Relaxed structures from a DFT study of an adatom of O on the Se face on free-standing monolayer MoSSe (Janus 2H)

They can include metastable forms and reference structures, such as a clean host or a free molecule. Learned potentials proposed many of the starting structures, and made any amorphous part.

A slab (Mo36OS36Se36, charge +2, net moment 2 μB), relaxed in r2SCAN+rVV10:
109
Lattice="19.4219 0 0 -9.7109 16.8198 0 0 0 19" pbc="T T F"
Se 7.527 15.56 7.664
O 9.023 16.416 7.661
Se 16.192 1.854 7.999
Se 0.108 2.005 8.015
Se -1.604 4.693 8.047
Se 14.563 4.675 8.049
Se 11.331 10.273 8.049
Se 6.371 12.959 8.027
Se -6.447 13.083 8.048
Se 9.702 13.096 8
Se -7.918 15.91 8.016
Se 4.698 15.857 8.027
Se 3.302 1.905 8.096
Se 6.497 1.881 8.126
Se 9.702 1.871 8.112
Se 12.919 1.868 8.068
Se 1.66 4.714 8.094
Se 4.878 4.685 8.125
Se 8.096 4.673 8.117
Se 11.321 4.67 8.084
Se -3.232 7.481 8.068
Se 0.008 7.484 8.091
Se 3.243 7.475 8.115
Se 6.472 7.466 8.112
Se 9.706 7.468 8.084
Se 12.948 7.475 8.068
Se 4.822 10.239 8.097
Se -4.847 10.279 8.069
Se -1.616 10.279 8.094
Se 1.605 10.267 8.106
Se 8.078 10.254 8.067
Se -3.225 13.084 8.092
Se -0.016 13.075 8.106
Se 3.187 13.052 8.087
Se -4.798 15.9 8.095
Se -1.615 15.89 8.116
Se 1.568 15.876 8.097
Mo 0.093 0.052 9.592
Mo -1.603 2.781 9.691
Mo 14.581 2.791 9.723
Mo 16.186 5.597 9.744
Mo 9.708 11.232 9.723
Mo 12.941 11.218 9.744
Mo -8.103 14.04 9.692
Mo 4.831 14.002 9.746
Mo 8.028 13.998 9.661
Mo 6.426 16.774 9.661
Mo 3.288 0.02 9.775
Mo 6.494 0.006 9.814
Mo 9.707 0.003 9.81
Mo 1.662 2.836 9.774
Mo 4.883 2.819 9.819
Mo 8.107 2.812 9.818
Mo 11.336 2.807 9.784
Mo 0.006 5.608 9.771
Mo 3.253 5.619 9.813
Mo 6.489 5.614 9.817
Mo 9.723 5.613 9.792
Mo 12.952 5.602 9.759
Mo -4.856 8.409 9.761
Mo -1.623 8.404 9.778
Mo 1.616 8.405 9.802
Mo 4.857 8.404 9.809
Mo 8.099 8.413 9.783
Mo 11.328 8.415 9.759
Mo -3.243 11.211 9.778
Mo -0.007 11.208 9.799
Mo 3.224 11.199 9.795
Mo 6.452 11.184 9.772
Mo -4.85 14.02 9.772
Mo -1.623 14.016 9.803
Mo 1.6 14.011 9.795
Mo 3.201 16.815 9.772
S 8.136 15.91 11.065
S 0.011 1.833 11.21
S 16.202 1.822 11.204
S -1.621 4.63 11.247
S -6.511 13.099 11.248
S 6.477 13.087 11.249
S 9.679 13.12 11.204
S -8.117 15.912 11.211
S 4.862 15.884 11.25
S 3.251 1.877 11.318
S 6.494 1.875 11.339
S 9.733 1.877 11.325
S 12.977 1.874 11.276
S 14.58 4.65 11.258
S 1.615 4.68 11.311
S 4.871 4.686 11.339
S 8.118 4.686 11.33
S 11.351 4.678 11.299
S -3.246 7.456 11.279
S -0.014 7.464 11.304
S 3.235 7.482 11.333
S 6.492 7.49 11.325
S 9.728 7.491 11.299
S 12.951 7.476 11.277
S -4.876 10.28 11.279
S -1.634 10.268 11.304
S 1.609 10.274 11.322
S 4.853 10.277 11.32
S 8.112 10.3 11.276
S 11.317 10.301 11.259
S -3.253 13.074 11.305
S -0.008 13.075 11.322
S 3.237 13.081 11.298
S -4.849 15.878 11.312
S -1.613 15.879 11.334
S 1.617 15.883 11.32

A slab (Mo36OS36Se36, charge +2), relaxed in r2SCAN+rVV10:
109
Lattice="19.4219 0 0 -9.7109 16.8198 0 0 0 19" pbc="T T F"
O 9.05 16.425 7.658
Se 7.551 15.573 7.753
Se 16.181 1.87 7.998
Se 0.113 2.02 8.021
Se -1.607 4.705 8.047
Se 6.373 12.948 8.026
Se 9.709 13.079 8.001
Se -7.901 15.907 8.024
Se 4.69 15.864 8.025
Se 3.303 1.906 8.103
Se 6.499 1.883 8.133
Se 9.703 1.871 8.119
Se 12.916 1.869 8.078
Se 1.663 4.726 8.093
Se 4.88 4.685 8.132
Se 8.096 4.674 8.126
Se 11.32 4.672 8.095
Se 14.559 4.68 8.057
Se -3.233 7.485 8.07
Se 0.008 7.488 8.091
Se 3.243 7.477 8.118
Se 6.473 7.467 8.12
Se 9.707 7.467 8.095
Se 12.947 7.475 8.074
Se 4.822 10.236 8.102
Se -4.845 10.276 8.071
Se -1.617 10.279 8.092
Se 1.605 10.267 8.106
Se 8.078 10.251 8.079
Se 11.333 10.269 8.058
Se -6.439 13.075 8.05
Se -3.221 13.082 8.092
Se -0.016 13.075 8.106
Se 3.183 13.05 8.089
Se -4.785 15.896 8.094
Se -1.613 15.889 8.119
Se 1.566 15.877 8.102
Mo 0.1 0.055 9.574
Mo -1.6 2.797 9.691
Mo 14.578 2.797 9.731
Mo 16.183 5.605 9.748
Mo 9.712 11.226 9.733
Mo 8.028 13.929 9.663
Mo -8.088 14.036 9.694
Mo 4.821 13.995 9.746
Mo 6.365 16.811 9.661
Mo 3.306 0.011 9.778
Mo 6.499 0.005 9.819
Mo 9.704 0 9.816
Mo 4.883 2.818 9.826
Mo 8.109 2.811 9.825
Mo 11.333 2.809 9.793
Mo 1.66 2.856 9.776
Mo 0.006 5.614 9.771
Mo 3.254 5.624 9.818
Mo 6.489 5.616 9.825
Mo 9.721 5.612 9.802
Mo 12.954 5.607 9.768
Mo -4.855 8.409 9.764
Mo -1.622 8.407 9.778
Mo 1.613 8.409 9.803
Mo 4.852 8.402 9.816
Mo 8.1 8.41 9.794
Mo 11.333 8.414 9.769
Mo -6.475 11.212 9.75
Mo -3.241 11.211 9.779
Mo -0.01 11.206 9.797
Mo 3.22 11.196 9.797
Mo 6.446 11.179 9.782
Mo -4.844 14.016 9.773
Mo -1.621 14.012 9.804
Mo 1.596 14.01 9.798
Mo 3.195 16.813 9.781
S 8.121 15.903 10.977
S 0.012 1.839 11.19
S 16.201 1.836 11.208
S -1.623 4.639 11.246
S -6.503 13.094 11.248
S 9.69 13.113 11.209
S -8.11 15.911 11.192
S 3.247 1.875 11.31
S 6.495 1.873 11.342
S 9.733 1.874 11.331
S 12.973 1.875 11.281
S 1.615 4.694 11.31
S 4.869 4.687 11.341
S 8.116 4.685 11.336
S 11.352 4.68 11.306
S 14.581 4.658 11.264
S -3.243 7.462 11.281
S -0.016 7.469 11.306
S 3.231 7.485 11.336
S 6.49 7.491 11.331
S 9.729 7.49 11.307
S 12.954 7.478 11.284
S -4.869 10.278 11.282
S -1.634 10.268 11.303
S 1.603 10.274 11.323
S 4.844 10.274 11.323
S 8.11 10.297 11.281
S 11.325 10.298 11.266
S -3.249 13.07 11.306
S -0.01 13.07 11.323
S 3.23 13.078 11.296
S 6.454 13.076 11.254
S -4.837 15.87 11.312
S -1.611 15.874 11.336
S 1.61 15.877 11.323
S 4.841 15.871 11.254

A slab (Mo36OS36Se36, charge +2), relaxed in r2SCAN+rVV10:
109
Lattice="19.4219 0 0 -9.7109 16.8198 0 0 0 19" pbc="T T F"
O 8.091 15.88 7.149
Se 0.004 1.862 8.623
Se 3.234 1.867 8.616
Se 6.473 1.871 8.606
Se 9.714 1.868 8.607
Se 12.949 1.866 8.618
Se 16.184 1.866 8.625
Se -1.619 4.661 8.616
Se 1.619 4.672 8.608
Se 4.857 4.67 8.606
Se 8.091 4.671 8.605
Se 11.33 4.672 8.607
Se 14.568 4.669 8.61
Se -3.236 7.474 8.604
Se 0.002 7.472 8.603
Se 3.237 7.474 8.605
Se 6.475 7.478 8.607
Se 9.712 7.475 8.607
Se 12.946 7.474 8.605
Se -4.856 10.279 8.604
Se -1.619 10.278 8.602
Se 1.621 10.282 8.604
Se 4.859 10.279 8.61
Se 8.091 10.281 8.618
Se 11.328 10.281 8.61
Se -6.483 13.087 8.616
Se -3.239 13.085 8.603
Se 0.004 13.082 8.604
Se 3.243 13.085 8.617
Se 6.478 13.085 8.625
Se 9.708 13.082 8.625
Se -8.096 15.891 8.623
Se -4.855 15.886 8.608
Se -1.62 15.885 8.605
Se 1.62 15.888 8.61
Se 4.86 15.887 8.625
Se 8.092 15.885 8.787
Mo 0.047 0.027 10.35
Mo 6.475 0.005 10.298
Mo 16.136 0.034 10.349
Mo -1.613 2.798 10.319
Mo 1.617 2.815 10.309
Mo 4.854 2.802 10.301
Mo 8.097 2.801 10.298
Mo 11.328 2.809 10.302
Mo 14.564 2.808 10.311
Mo -3.238 5.613 10.301
Mo -0.002 5.606 10.3
Mo 3.242 5.605 10.298
Mo 6.474 5.611 10.298
Mo 9.707 5.604 10.299
Mo 12.952 5.605 10.299
Mo -1.614 8.407 10.295
Mo 1.618 8.415 10.296
Mo 4.851 8.405 10.299
Mo 8.097 8.405 10.302
Mo 11.33 8.413 10.299
Mo 14.563 8.408 10.295
Mo -6.469 11.209 10.301
Mo -3.237 11.218 10.295
Mo -0.004 11.21 10.296
Mo 3.241 11.207 10.302
Mo 6.467 11.216 10.312
Mo 9.714 11.208 10.311
Mo -8.094 14.024 10.319
Mo -4.857 14.015 10.301
Mo -1.614 14.013 10.296
Mo 1.616 14.022 10.302
Mo 4.851 14.014 10.321
Mo 8.098 13.957 10.35
Mo -6.464 16.813 10.31
Mo -0.006 16.818 10.299
Mo 3.236 16.811 10.312
S 3.241 1.871 11.819
S 6.476 1.87 11.815
S 9.71 1.868 11.815
S 12.942 1.871 11.822
S 16.177 1.9 11.85
S -1.619 4.68 11.819
S 1.623 4.683 11.82
S 4.858 4.673 11.815
S 8.091 4.671 11.813
S 11.328 4.676 11.815
S 14.565 4.681 11.82
S -3.236 7.48 11.812
S 0.002 7.478 11.812
S 3.234 7.475 11.813
S 6.473 7.474 11.815
S 9.714 7.472 11.815
S 12.949 7.475 11.813
S -4.851 10.276 11.812
S -1.62 10.278 11.809
S 1.616 10.278 11.813
S 4.85 10.269 11.821
S 8.091 10.272 11.822
S 11.337 10.272 11.82
S -6.466 13.077 11.819
S -3.234 13.082 11.812
S -0.002 13.079 11.813
S 3.227 13.076 11.821
S -4.844 15.883 11.82
S -1.62 15.883 11.813
S 1.608 15.885 11.821
S 8.092 15.885 11.819
S 0.012 1.898 11.851
S 6.454 13.061 11.85
S 9.734 13.059 11.85
S -8.061 15.881 11.851
S 4.828 15.878 11.85

A slab (Mo36OS36Se36), relaxed in r2SCAN+rVV10:
109
Lattice="19.4219 0 0 -9.7109 16.8198 0 0 0 19" pbc="T T F"
O 8.09 15.884 7.14
Se 0.003 1.867 8.628
Se 3.236 1.868 8.627
Se 6.473 1.869 8.618
Se 9.712 1.869 8.618
Se 12.949 1.868 8.626
Se 16.184 1.868 8.629
Se -1.618 4.666 8.625
Se 1.619 4.672 8.619
Se 4.856 4.671 8.618
Se 8.093 4.672 8.618
Se 11.33 4.671 8.618
Se 14.566 4.672 8.62
Se -3.237 7.474 8.616
Se 0 7.474 8.616
Se 3.238 7.475 8.617
Se 6.475 7.475 8.618
Se 9.71 7.476 8.618
Se 12.948 7.475 8.617
Se -4.856 10.279 8.616
Se -1.618 10.278 8.616
Se 1.62 10.279 8.616
Se 4.856 10.278 8.619
Se 8.093 10.28 8.626
Se 11.329 10.278 8.62
Se -6.478 13.085 8.625
Se -3.238 13.082 8.616
Se 0.002 13.082 8.616
Se 3.243 13.085 8.624
Se 6.477 13.081 8.629
Se 9.71 13.08 8.629
Se -8.091 15.888 8.628
Se -4.855 15.886 8.62
Se -1.618 15.886 8.617
Se 1.618 15.886 8.619
Se 4.856 15.887 8.629
Se 8.094 15.885 8.783
Mo 0.048 0.027 10.346
Mo 6.475 0 10.309
Mo 9.71 0 10.309
Mo 16.139 0.026 10.346
Mo -1.618 2.801 10.323
Mo 1.616 2.81 10.318
Mo 4.858 2.804 10.312
Mo 8.093 2.803 10.309
Mo 11.328 2.804 10.311
Mo 14.569 2.809 10.317
Mo -3.238 5.608 10.31
Mo 0.002 5.608 10.31
Mo 3.238 5.607 10.309
Mo 6.474 5.606 10.309
Mo 9.711 5.606 10.309
Mo 12.947 5.607 10.309
Mo -4.854 8.41 10.307
Mo -1.618 8.409 10.306
Mo 1.618 8.41 10.306
Mo 4.856 8.409 10.309
Mo 8.093 8.408 10.311
Mo 11.33 8.409 10.309
Mo -6.473 11.21 10.31
Mo -3.237 11.213 10.306
Mo 0.001 11.213 10.306
Mo 3.237 11.211 10.31
Mo 6.467 11.211 10.317
Mo 9.718 11.211 10.318
Mo -8.093 14.017 10.323
Mo -4.852 14.016 10.31
Mo -1.618 14.015 10.306
Mo 1.616 14.017 10.309
Mo 4.857 14.017 10.323
Mo 8.094 13.963 10.346
Mo -6.469 16.814 10.317
Mo 3.233 16.814 10.317
S 3.241 1.871 11.836
S 6.476 1.869 11.833
S 9.71 1.869 11.832
S 12.945 1.87 11.835
S -1.618 4.679 11.835
S 1.621 4.68 11.836
S 4.857 4.673 11.833
S 8.093 4.672 11.831
S 11.329 4.673 11.833
S 14.564 4.679 11.835
S -3.237 7.477 11.831
S 0 7.478 11.831
S 3.236 7.476 11.83
S 6.473 7.473 11.833
S 9.712 7.474 11.833
S 12.949 7.476 11.831
S -4.853 10.277 11.831
S -1.618 10.279 11.829
S 1.617 10.278 11.831
S 4.85 10.272 11.836
S 8.092 10.274 11.836
S 11.335 10.272 11.836
S -6.467 13.078 11.834
S -3.234 13.08 11.831
S -0.001 13.081 11.831
S 3.232 13.079 11.834
S -4.847 15.883 11.835
S -1.618 15.884 11.831
S 1.611 15.884 11.835
S 8.095 15.886 11.83
S 0.008 1.894 11.86
S 16.179 1.893 11.86
S 6.456 13.063 11.859
S 9.731 13.063 11.86
S -8.066 15.878 11.86
S 4.83 15.878 11.859

A slab (Mo36OS36Se36), relaxed in r2SCAN+rVV10:
109
Lattice="19.4219 0 0 -9.7109 16.8198 0 0 0 19" pbc="T T F"
O 9.038 16.427 7.635
Se 7.547 15.571 7.753
Se 16.181 1.869 8.006
Se 0.112 2.019 8.022
Se 6.375 12.951 8.041
Se 9.709 13.078 8.006
Se -7.906 15.907 8.022
Se 4.694 15.865 8.041
Se 3.301 1.905 8.115
Se 9.703 1.869 8.141
Se 12.918 1.868 8.097
Se -1.606 4.705 8.059
Se 1.66 4.724 8.109
Se 8.095 4.673 8.145
Se 11.321 4.672 8.114
Se 14.56 4.681 8.072
Se -3.233 7.485 8.091
Se 0.008 7.488 8.113
Se 3.242 7.478 8.141
Se 6.471 7.468 8.141
Se 9.706 7.467 8.114
Se 12.948 7.475 8.094
Se 4.823 10.239 8.126
Se -4.845 10.277 8.091
Se -1.617 10.279 8.116
Se 1.604 10.268 8.131
Se 8.078 10.252 8.096
Se 11.334 10.269 8.072
Se -6.439 13.076 8.059
Se -3.221 13.082 8.113
Se -0.016 13.074 8.131
Se 3.185 13.052 8.112
Se -4.789 15.895 8.109
Se -1.613 15.888 8.141
Se 1.569 15.876 8.126
Se 6.497 1.88 8.15
Se 4.877 4.685 8.15
Mo 0.106 0.06 9.566
Mo -1.602 2.79 9.695
Mo 14.579 2.798 9.744
Mo 9.713 11.226 9.743
Mo 8.032 13.936 9.666
Mo -8.095 14.037 9.695
Mo 6.375 16.808 9.666
Mo 3.296 0.01 9.784
Mo 6.494 0.003 9.835
Mo 9.705 0 9.836
Mo 1.657 2.849 9.784
Mo 4.88 2.817 9.838
Mo 8.106 2.81 9.842
Mo 11.334 2.808 9.81
Mo -3.235 5.602 9.763
Mo 0.005 5.611 9.787
Mo 3.25 5.621 9.835
Mo 6.487 5.614 9.842
Mo 9.722 5.612 9.818
Mo 12.955 5.606 9.784
Mo -4.855 8.41 9.783
Mo -1.623 8.406 9.799
Mo 1.613 8.407 9.825
Mo 4.853 8.404 9.836
Mo 8.099 8.411 9.81
Mo 11.333 8.416 9.784
Mo -6.477 11.216 9.763
Mo -3.242 11.211 9.799
Mo -0.01 11.207 9.821
Mo 3.221 11.198 9.819
Mo 6.45 11.184 9.798
Mo -4.848 14.018 9.787
Mo -1.623 14.013 9.825
Mo 1.598 14.009 9.819
Mo 4.828 14 9.761
Mo 3.201 16.813 9.798
S 8.13 15.906 11.014
S 0.008 1.828 11.209
S 16.207 1.83 11.223
S 9.688 13.12 11.223
S -8.124 15.912 11.21
S 3.24 1.87 11.33
S 12.979 1.875 11.303
S -1.621 4.627 11.265
S 1.611 4.683 11.333
S 11.353 4.68 11.329
S 14.584 4.654 11.286
S -3.244 7.458 11.305
S -0.017 7.462 11.329
S 9.729 7.491 11.329
S 12.953 7.478 11.307
S -4.874 10.281 11.305
S -1.636 10.268 11.331
S 1.605 10.274 11.349
S 4.849 10.278 11.348
S 8.114 10.302 11.303
S 11.323 10.302 11.286
S -6.514 13.102 11.265
S -3.256 13.074 11.329
S -0.011 13.072 11.35
S 3.239 13.083 11.32
S 6.465 13.086 11.278
S -4.849 15.873 11.333
S 1.615 15.879 11.349
S 4.855 15.875 11.278
S 6.489 1.872 11.365
S 9.732 1.876 11.355
S 4.866 4.683 11.365
S 8.115 4.684 11.359
S 3.231 7.481 11.36
S 6.491 7.49 11.355
S -1.616 15.877 11.361

A slab (Mo36OS36Se36, charge +1, net moment 1 μB), relaxed in r2SCAN+rVV10:
109
Lattice="19.4219 0 0 -9.7109 16.8198 0 0 0 19" pbc="T T F"
Se 7.53 15.561 7.674
O 9.023 16.419 7.653
Se 16.192 1.854 8.006
Se 0.105 2.004 8.021
Se 6.373 12.962 8.039
Se 9.703 13.095 8.007
Se -7.921 15.908 8.022
Se 4.701 15.858 8.039
Se 3.3 1.904 8.1
Se 6.496 1.88 8.129
Se 9.703 1.87 8.117
Se 12.92 1.868 8.075
Se -1.605 4.694 8.051
Se 1.659 4.713 8.099
Se 4.877 4.685 8.129
Se 8.095 4.673 8.121
Se 11.32 4.671 8.089
Se 14.563 4.676 8.054
Se -3.232 7.482 8.072
Se 0.008 7.484 8.096
Se 3.242 7.475 8.121
Se 6.471 7.467 8.117
Se 9.706 7.468 8.089
Se 12.948 7.475 8.072
Se 4.823 10.24 8.106
Se -4.847 10.279 8.073
Se -1.617 10.279 8.098
Se 1.605 10.268 8.112
Se 8.078 10.254 8.075
Se 11.331 10.273 8.054
Se -6.447 13.082 8.052
Se -3.225 13.084 8.096
Se -0.016 13.075 8.113
Se 3.187 13.053 8.097
Se -4.799 15.899 8.1
Se -1.615 15.889 8.121
Se 1.569 15.876 8.106
Mo 0.087 0.049 9.595
Mo -1.604 2.782 9.696
Mo 14.58 2.792 9.729
Mo 16.186 5.599 9.748
Mo 9.709 11.23 9.729
Mo 12.942 11.217 9.748
Mo -8.103 14.039 9.697
Mo 8.031 14.002 9.67
Mo 6.43 16.774 9.67
Mo 3.286 0.02 9.778
Mo 6.492 0.007 9.817
Mo 9.706 0.003 9.815
Mo 1.661 2.835 9.778
Mo 4.882 2.818 9.821
Mo 8.106 2.812 9.82
Mo 11.335 2.808 9.788
Mo 0.005 5.608 9.775
Mo 3.252 5.618 9.817
Mo 6.489 5.614 9.82
Mo 9.722 5.612 9.795
Mo 12.952 5.603 9.762
Mo -4.856 8.409 9.764
Mo -1.623 8.404 9.782
Mo 1.615 8.406 9.806
Mo 4.856 8.403 9.815
Mo 8.1 8.412 9.788
Mo 11.329 8.415 9.762
Mo -3.243 11.211 9.782
Mo -0.008 11.208 9.804
Mo 3.223 11.198 9.802
Mo 6.453 11.185 9.78
Mo -4.851 14.019 9.775
Mo -1.623 14.015 9.807
Mo 1.599 14.011 9.802
Mo 4.832 14.003 9.755
Mo 3.203 16.815 9.78
S 8.137 15.911 11.085
S 0.01 1.832 11.218
S 16.202 1.825 11.213
S 9.682 13.119 11.213
S -8.119 15.912 11.219
S 3.251 1.877 11.326
S 6.492 1.875 11.347
S 9.731 1.878 11.334
S 12.976 1.877 11.286
S -1.622 4.631 11.255
S 1.614 4.679 11.319
S 4.87 4.684 11.347
S 8.117 4.686 11.338
S 11.351 4.68 11.308
S 14.58 4.652 11.267
S -3.246 7.457 11.287
S -0.015 7.463 11.313
S 3.234 7.48 11.341
S 6.492 7.488 11.334
S 9.728 7.489 11.308
S 12.95 7.476 11.285
S -4.875 10.279 11.288
S -1.636 10.268 11.313
S 1.607 10.272 11.332
S 4.853 10.276 11.33
S 8.113 10.298 11.286
S 11.319 10.3 11.267
S -6.51 13.099 11.256
S -3.254 13.074 11.313
S -0.01 13.075 11.332
S 3.237 13.081 11.308
S 6.479 13.088 11.262
S -4.85 15.877 11.319
S -1.615 15.88 11.342
S 1.616 15.884 11.33
S 4.864 15.886 11.262

A slab (Mo36OS36Se36, charge +1, net moment 1 μB), relaxed in r2SCAN+rVV10:
109
Lattice="19.4219 0 0 -9.7109 16.8198 0 0 0 19" pbc="T T F"
O 9.049 16.425 7.657
Se 7.55 15.571 7.755
Se 16.18 1.87 7.996
Se 0.111 2.022 8.021
Se -1.608 4.707 8.044
Se 6.372 12.947 8.026
Se -6.438 13.074 8.05
Se 9.709 13.079 8.001
Se -7.9 15.904 8.026
Se 4.689 15.864 8.024
Se 3.302 1.906 8.102
Se 6.498 1.881 8.129
Se 9.703 1.871 8.116
Se 12.916 1.87 8.076
Se 1.662 4.726 8.09
Se 4.88 4.685 8.128
Se 8.096 4.673 8.121
Se 11.32 4.672 8.091
Se 14.558 4.68 8.053
Se -3.234 7.485 8.068
Se 0.007 7.488 8.089
Se 3.243 7.477 8.115
Se 6.473 7.466 8.116
Se 9.707 7.467 8.091
Se 12.947 7.475 8.072
Se 4.821 10.236 8.1
Se -4.845 10.276 8.07
Se -1.618 10.279 8.091
Se 1.604 10.267 8.104
Se 8.078 10.251 8.078
Se 11.333 10.268 8.056
Se 3.182 13.05 8.088
Se -3.221 13.081 8.091
Se -0.017 13.074 8.105
Se -4.785 15.895 8.094
Se -1.612 15.888 8.117
Se 1.566 15.876 8.101
Mo 0.103 0.056 9.573
Mo -1.603 2.8 9.688
Mo 14.578 2.799 9.728
Mo 16.183 5.604 9.745
Mo 9.713 11.225 9.731
Mo 12.947 11.211 9.749
Mo 8.027 13.928 9.662
Mo -8.088 14.032 9.694
Mo 4.822 13.996 9.743
Mo 6.362 16.81 9.658
Mo 3.307 0.011 9.777
Mo 6.499 0.004 9.816
Mo 9.705 0.001 9.813
Mo 4.884 2.819 9.821
Mo 8.108 2.812 9.82
Mo 11.332 2.809 9.788
Mo 1.66 2.856 9.774
Mo 0.006 5.615 9.768
Mo 3.253 5.624 9.814
Mo 6.489 5.615 9.82
Mo 9.722 5.612 9.796
Mo 12.953 5.607 9.764
Mo -4.855 8.409 9.762
Mo -1.623 8.406 9.776
Mo 1.613 8.407 9.8
Mo 4.853 8.402 9.812
Mo 8.099 8.409 9.789
Mo 11.332 8.413 9.765
Mo -3.241 11.209 9.778
Mo -0.01 11.206 9.796
Mo 3.219 11.196 9.795
Mo 6.445 11.176 9.779
Mo -4.843 14.016 9.772
Mo -1.621 14.012 9.802
Mo 1.595 14.009 9.795
Mo 3.194 16.813 9.778
S 8.119 15.903 10.98
S 0.01 1.842 11.191
S 16.2 1.836 11.209
S -1.623 4.64 11.248
S 9.69 13.112 11.213
S -8.108 15.909 11.195
S 3.248 1.876 11.313
S 6.495 1.874 11.343
S 9.732 1.876 11.332
S 12.972 1.876 11.282
S 1.615 4.694 11.312
S 4.87 4.687 11.342
S 8.116 4.685 11.336
S 11.351 4.68 11.307
S 14.579 4.658 11.266
S -3.244 7.461 11.283
S -0.016 7.468 11.307
S 3.231 7.484 11.336
S 6.49 7.488 11.331
S 9.729 7.488 11.307
S 12.953 7.477 11.285
S -4.869 10.276 11.285
S -1.634 10.267 11.306
S 1.604 10.273 11.324
S 4.843 10.272 11.324
S 8.11 10.295 11.283
S 11.325 10.295 11.268
S -6.501 13.092 11.251
S -3.248 13.07 11.309
S -0.011 13.07 11.325
S 3.23 13.077 11.298
S 6.452 13.073 11.257
S -4.835 15.871 11.315
S -1.611 15.875 11.338
S 1.61 15.878 11.325
S 4.84 15.872 11.258

A slab (Mo36OS36Se36, charge +1, net moment 1 μB), relaxed in r2SCAN+rVV10:
109
Lattice="19.4219 0 0 -9.7109 16.8198 0 0 0 19" pbc="T T F"
O 8.084 15.879 7.145
Se 0.003 1.864 8.624
Se 3.234 1.867 8.619
Se 6.473 1.87 8.608
Se 9.713 1.869 8.609
Se 12.95 1.867 8.619
Se 16.184 1.865 8.626
Se -1.619 4.663 8.617
Se 1.619 4.671 8.611
Se 4.856 4.67 8.608
Se 8.092 4.671 8.607
Se 11.33 4.671 8.609
Se 14.567 4.67 8.612
Se -3.237 7.474 8.606
Se 0.001 7.473 8.606
Se 3.238 7.474 8.607
Se 6.475 7.477 8.609
Se 9.711 7.476 8.609
Se 12.947 7.474 8.608
Se -4.856 10.279 8.606
Se -1.618 10.278 8.605
Se 1.621 10.28 8.606
Se 4.858 10.278 8.612
Se 8.092 10.28 8.62
Se 11.328 10.28 8.612
Se -6.481 13.086 8.618
Se -3.238 13.084 8.606
Se 0.003 13.083 8.606
Se 3.243 13.085 8.618
Se 6.477 13.082 8.626
Se 9.708 13.082 8.627
Se -8.095 15.889 8.624
Se -4.856 15.886 8.611
Se -1.619 15.886 8.607
Se 1.62 15.887 8.612
Se 4.858 15.887 8.627
Se 8.093 15.884 8.787
Mo 0.048 0.028 10.348
Mo 6.476 0.002 10.299
Mo 9.708 -0.001 10.3
Mo 16.137 0.03 10.348
Mo -1.615 2.799 10.319
Mo 1.617 2.812 10.311
Mo 4.856 2.803 10.302
Mo 8.094 2.801 10.299
Mo 11.328 2.806 10.303
Mo 14.567 2.809 10.312
Mo -3.238 5.61 10.302
Mo 0 5.607 10.302
Mo 3.24 5.606 10.299
Mo 6.475 5.608 10.299
Mo 9.709 5.605 10.299
Mo 12.949 5.606 10.3
Mo -4.857 8.409 10.297
Mo -1.616 8.408 10.296
Mo 1.619 8.412 10.297
Mo 4.853 8.407 10.3
Mo 8.094 8.406 10.304
Mo 11.33 8.41 10.301
Mo -6.471 11.209 10.302
Mo -3.236 11.215 10.296
Mo -0.001 11.212 10.297
Mo 3.238 11.209 10.303
Mo 6.467 11.213 10.313
Mo 9.716 11.21 10.313
Mo -8.092 14.02 10.32
Mo -4.854 14.016 10.302
Mo -1.616 14.014 10.297
Mo 1.616 14.019 10.302
Mo 4.854 14.015 10.32
Mo 8.095 13.958 10.349
Mo -6.467 16.813 10.311
Mo 3.234 16.813 10.312
S 3.241 1.871 11.824
S 6.476 1.869 11.819
S 9.709 1.869 11.82
S 12.943 1.871 11.825
S -1.618 4.68 11.824
S 1.622 4.682 11.824
S 4.857 4.673 11.819
S 8.092 4.671 11.818
S 11.328 4.674 11.82
S 14.564 4.681 11.825
S -3.236 7.479 11.817
S 0.001 7.478 11.817
S 3.235 7.475 11.817
S 6.473 7.473 11.82
S 9.713 7.472 11.82
S 12.949 7.476 11.818
S -4.851 10.277 11.817
S -1.618 10.278 11.814
S 1.616 10.277 11.817
S 4.849 10.27 11.825
S 8.092 10.272 11.826
S 11.337 10.272 11.825
S -6.465 13.077 11.824
S -3.233 13.081 11.817
S -0.002 13.08 11.818
S 3.228 13.077 11.825
S -4.845 15.883 11.824
S -1.619 15.884 11.817
S 1.609 15.884 11.825
S 8.094 15.885 11.824
S 0.01 1.897 11.854
S 16.178 1.897 11.854
S 6.453 13.06 11.854
S 9.733 13.061 11.855
S -8.062 15.879 11.854
S 4.828 15.877 11.854
